Relaxed structures from a DFT study of In on Ge's site next to interstitial H in Ge (Fd-3m); at the measured lattice

They can include metastable forms, forms that only their symmetry keeps from distorting, and reference structures, such as a clean host or a free molecule. Many lattices were held, and may come from another functional. Learned potentials proposed many of the starting structures, and made any amorphous part.

A supercell with the defect (63 Ge, 1 H and 1 In atoms), relaxed in r2SCAN:
65
Lattice="-11.3141 0.0001 0 -0.0001 11.3155 0 0 0 -11.3156" pbc="T T T"
H -0.156 11.159 -10.816
Ge -4.942 0.707 -10.614
Ge -7.804 3.51 -10.626
Ge -2.116 3.56 -10.61
Ge -4.987 6.328 -10.602
Ge -10.607 6.373 -10.614
Ge -7.755 9.2 -10.61
Ge -2.234 9.082 -10.525
Ge -10.411 0.903 -10.357
Ge -6.368 2.118 -9.208
Ge -9.196 4.947 -9.208
Ge -3.53 4.966 -9.187
Ge -6.349 7.785 -9.187
Ge -0.718 7.759 -9.18
Ge -3.556 10.597 -9.18
Ge -0.719 2.207 -9.112
Ge -9.107 10.596 -9.112
Ge -2.125 0.699 -7.78
Ge -4.956 3.539 -7.797
Ge -7.775 6.358 -7.797
Ge -2.117 6.37 -7.761
Ge -10.615 9.19 -7.78
Ge -4.945 9.198 -7.761
Ge -7.732 0.715 -7.731
Ge -10.6 3.583 -7.731
Ge -9.181 2.133 -6.351
Ge -3.547 2.124 -6.38
Ge -6.358 4.957 -6.373
Ge -0.717 4.97 -6.357
Ge -9.19 7.768 -6.38
Ge -3.518 7.797 -6.35
Ge -6.344 10.599 -6.357
Ge -0.7 10.615 -6.366
Ge -10.605 0.71 -4.952
Ge -4.972 0.713 -4.968
Ge -2.133 3.557 -4.983
Ge -10.602 6.343 -4.968
Ge -4.943 6.371 -4.956
Ge -7.758 9.182 -4.983
Ge -7.768 3.547 -4.943
Ge -2.105 9.211 -4.931
Ge -0.72 2.158 -3.588
Ge -0.668 7.755 -3.566
Ge -9.156 10.595 -3.588
Ge -3.56 10.647 -3.566
Ge -6.359 2.133 -3.533
Ge -9.182 4.956 -3.533
Ge -3.535 4.956 -3.542
Ge -6.358 7.78 -3.542
Ge -2.219 0.848 -2.216
Ge -10.466 9.096 -2.217
Ge -7.769 0.683 -2.145
Ge -10.631 3.546 -2.145
Ge -4.967 3.563 -2.114
Ge -7.752 6.348 -2.114
Ge -2.121 6.378 -2.132
Ge -4.937 9.194 -2.132
In -0.957 10.359 -1.002
Ge -9.199 2.115 -0.766
Ge -3.564 2.171 -0.702
Ge -6.386 4.929 -0.696
Ge -0.706 4.968 -0.718
Ge -3.588 7.727 -0.694
Ge -9.144 7.752 -0.702
Ge -6.347 10.61 -0.718

A supercell with the defect (63 Ge, 1 H and 1 In atoms), relaxed in HSE06:
65
Lattice="-11.3141 0.0001 0 -0.0001 11.3155 0 0 0 -11.3156" pbc="T T T"
H -0.158 11.157 -10.809
Ge -4.944 0.708 -10.614
Ge -7.797 3.517 -10.621
Ge -2.118 3.553 -10.609
Ge -4.988 6.327 -10.603
Ge -10.606 6.371 -10.614
Ge -7.761 9.197 -10.61
Ge -2.233 9.082 -10.526
Ge -10.411 0.903 -10.36
Ge -6.363 2.122 -9.204
Ge -9.192 4.952 -9.204
Ge -3.532 4.962 -9.19
Ge -6.353 7.783 -9.19
Ge -0.714 7.762 -9.184
Ge -3.553 10.602 -9.183
Ge -0.717 2.206 -9.113
Ge -9.108 10.599 -9.113
Ge -2.124 0.7 -7.779
Ge -4.953 3.539 -7.789
Ge -7.776 6.362 -7.789
Ge -2.117 6.368 -7.768
Ge -10.614 9.191 -7.779
Ge -4.947 9.198 -7.768
Ge -7.73 0.715 -7.733
Ge -10.599 3.585 -7.733
Ge -9.185 2.129 -6.357
Ge -3.542 2.123 -6.375
Ge -6.361 4.954 -6.369
Ge -0.715 4.973 -6.36
Ge -9.191 7.773 -6.375
Ge -3.525 7.79 -6.359
Ge -6.342 10.6 -6.36
Ge -0.706 10.61 -6.366
Ge -10.608 0.706 -4.956
Ge -4.969 0.71 -4.965
Ge -2.128 3.557 -4.981
Ge -10.605 6.346 -4.965
Ge -4.946 6.369 -4.954
Ge -7.757 9.187 -4.981
Ge -7.774 3.54 -4.944
Ge -2.113 9.202 -4.935
Ge -0.713 2.159 -3.589
Ge -0.673 7.757 -3.564
Ge -9.155 10.602 -3.589
Ge -3.558 10.643 -3.564
Ge -6.359 2.13 -3.535
Ge -9.184 4.956 -3.535
Ge -3.532 4.957 -3.542
Ge -6.358 7.783 -3.542
Ge -2.216 0.848 -2.219
Ge -10.466 9.099 -2.219
Ge -7.77 0.686 -2.141
Ge -10.628 3.545 -2.141
Ge -4.965 3.56 -2.118
Ge -7.754 6.35 -2.118
Ge -2.12 6.375 -2.127
Ge -4.94 9.195 -2.127
In -0.955 10.361 -1.003
Ge -9.192 2.122 -0.761
Ge -3.563 2.169 -0.706
Ge -6.383 4.931 -0.703
Ge -0.706 4.964 -0.714
Ge -3.589 7.726 -0.694
Ge -9.146 7.752 -0.706
Ge -6.351 10.609 -0.714

A supercell with the defect (63 Ge, 1 H and 1 In atoms), relaxed in PBEsol:
65
Lattice="-11.3141 0.0001 0 -0.0001 11.3155 0 0 0 -11.3156" pbc="T T T"
H -0.219 11.098 -10.704
Ge -4.943 0.708 -10.616
Ge -7.812 3.503 -10.629
Ge -2.117 3.558 -10.608
Ge -4.988 6.327 -10.601
Ge -10.606 6.372 -10.616
Ge -7.756 9.198 -10.608
Ge -2.23 9.086 -10.544
Ge -10.427 0.887 -10.36
Ge -6.366 2.122 -9.21
Ge -9.193 4.949 -9.21
Ge -3.53 4.965 -9.188
Ge -6.349 7.785 -9.188
Ge -0.716 7.766 -9.191
Ge -3.549 10.599 -9.191
Ge -0.717 2.212 -9.111
Ge -9.103 10.598 -9.111
Ge -2.124 0.699 -7.783
Ge -4.956 3.539 -7.795
Ge -7.775 6.359 -7.794
Ge -2.115 6.375 -7.769
Ge -10.615 9.191 -7.783
Ge -4.94 9.2 -7.769
Ge -7.725 0.716 -7.73
Ge -10.598 3.59 -7.73
Ge -9.184 2.131 -6.358
Ge -3.546 2.122 -6.381
Ge -6.361 4.954 -6.371
Ge -0.714 4.98 -6.358
Ge -9.193 7.769 -6.381
Ge -3.521 7.794 -6.356
Ge -6.334 10.601 -6.358
Ge -0.705 10.61 -6.369
Ge -10.608 0.706 -4.959
Ge -4.965 0.711 -4.959
Ge -2.132 3.558 -4.991
Ge -10.604 6.35 -4.959
Ge -4.946 6.369 -4.957
Ge -7.757 9.184 -4.991
Ge -7.773 3.541 -4.945
Ge -2.109 9.206 -4.931
Ge -0.715 2.163 -3.599
Ge -0.668 7.766 -3.556
Ge -9.151 10.601 -3.599
Ge -3.549 10.647 -3.556
Ge -6.359 2.133 -3.534
Ge -9.182 4.956 -3.534
Ge -3.531 4.955 -3.546
Ge -6.359 7.784 -3.546
Ge -2.211 0.859 -2.213
Ge -10.455 9.104 -2.213
Ge -7.769 0.682 -2.148
Ge -10.632 3.545 -2.148
Ge -4.966 3.565 -2.117
Ge -7.75 6.348 -2.117
Ge -2.12 6.376 -2.133
Ge -4.939 9.195 -2.133
In -0.927 10.388 -0.996
Ge -9.21 2.104 -0.772
Ge -3.565 2.176 -0.702
Ge -6.388 4.927 -0.697
Ge -0.706 4.966 -0.717
Ge -9.138 7.75 -0.702
Ge -3.591 7.724 -0.701
Ge -6.349 10.609 -0.717

A supercell with the defect (63 Ge, 1 H and 1 In atoms), relaxed in RPBE:
65
Lattice="-11.3141 0.0001 0 -0.0001 11.3155 0 0 0 -11.3156" pbc="T T T"
H -0.228 11.089 -10.684
Ge -4.944 0.707 -10.616
Ge -7.824 3.49 -10.635
Ge -2.117 3.56 -10.607
Ge -4.994 6.321 -10.6
Ge -10.607 6.371 -10.616
Ge -2.229 9.087 -10.55
Ge -7.755 9.198 -10.607
Ge -10.437 0.877 -10.356
Ge -6.369 2.122 -9.213
Ge -9.192 4.946 -9.213
Ge -3.53 4.967 -9.186
Ge -6.348 7.785 -9.186
Ge -0.715 7.77 -9.194
Ge -3.545 10.601 -9.194
Ge -0.72 2.215 -9.108
Ge -9.1 10.596 -9.108
Ge -2.124 0.699 -7.783
Ge -4.958 3.54 -7.797
Ge -7.775 6.357 -7.797
Ge -2.115 6.38 -7.77
Ge -10.615 9.191 -7.783
Ge -4.935 9.2 -7.77
Ge -7.721 0.718 -7.729
Ge -10.596 3.593 -7.729
Ge -9.184 2.131 -6.358
Ge -3.55 2.12 -6.383
Ge -6.361 4.954 -6.371
Ge -0.715 4.985 -6.359
Ge -9.194 7.765 -6.383
Ge -3.519 7.796 -6.352
Ge -6.33 10.6 -6.359
Ge -0.706 10.609 -6.368
Ge -10.608 0.707 -4.96
Ge -4.964 0.711 -4.956
Ge -2.136 3.56 -4.998
Ge -10.603 6.351 -4.956
Ge -4.945 6.37 -4.957
Ge -7.754 9.18 -4.998
Ge -7.773 3.541 -4.945
Ge -2.107 9.208 -4.926
Ge -0.714 2.169 -3.606
Ge -0.664 7.77 -3.55
Ge -9.145 10.601 -3.606
Ge -3.545 10.651 -3.551
Ge -6.358 2.134 -3.532
Ge -9.18 4.957 -3.532
Ge -3.53 4.957 -3.546
Ge -6.358 7.785 -3.546
Ge -2.208 0.874 -2.213
Ge -10.44 9.107 -2.213
Ge -7.768 0.68 -2.149
Ge -10.635 3.547 -2.149
Ge -4.966 3.568 -2.118
Ge -7.746 6.349 -2.118
Ge -2.12 6.378 -2.133
Ge -4.937 9.196 -2.133
In -0.919 10.396 -1.002
Ge -9.225 2.089 -0.779
Ge -3.568 2.18 -0.698
Ge -6.395 4.919 -0.695
Ge -0.708 4.966 -0.717
Ge -9.134 7.747 -0.698
Ge -3.597 7.719 -0.7
Ge -6.349 10.608 -0.717
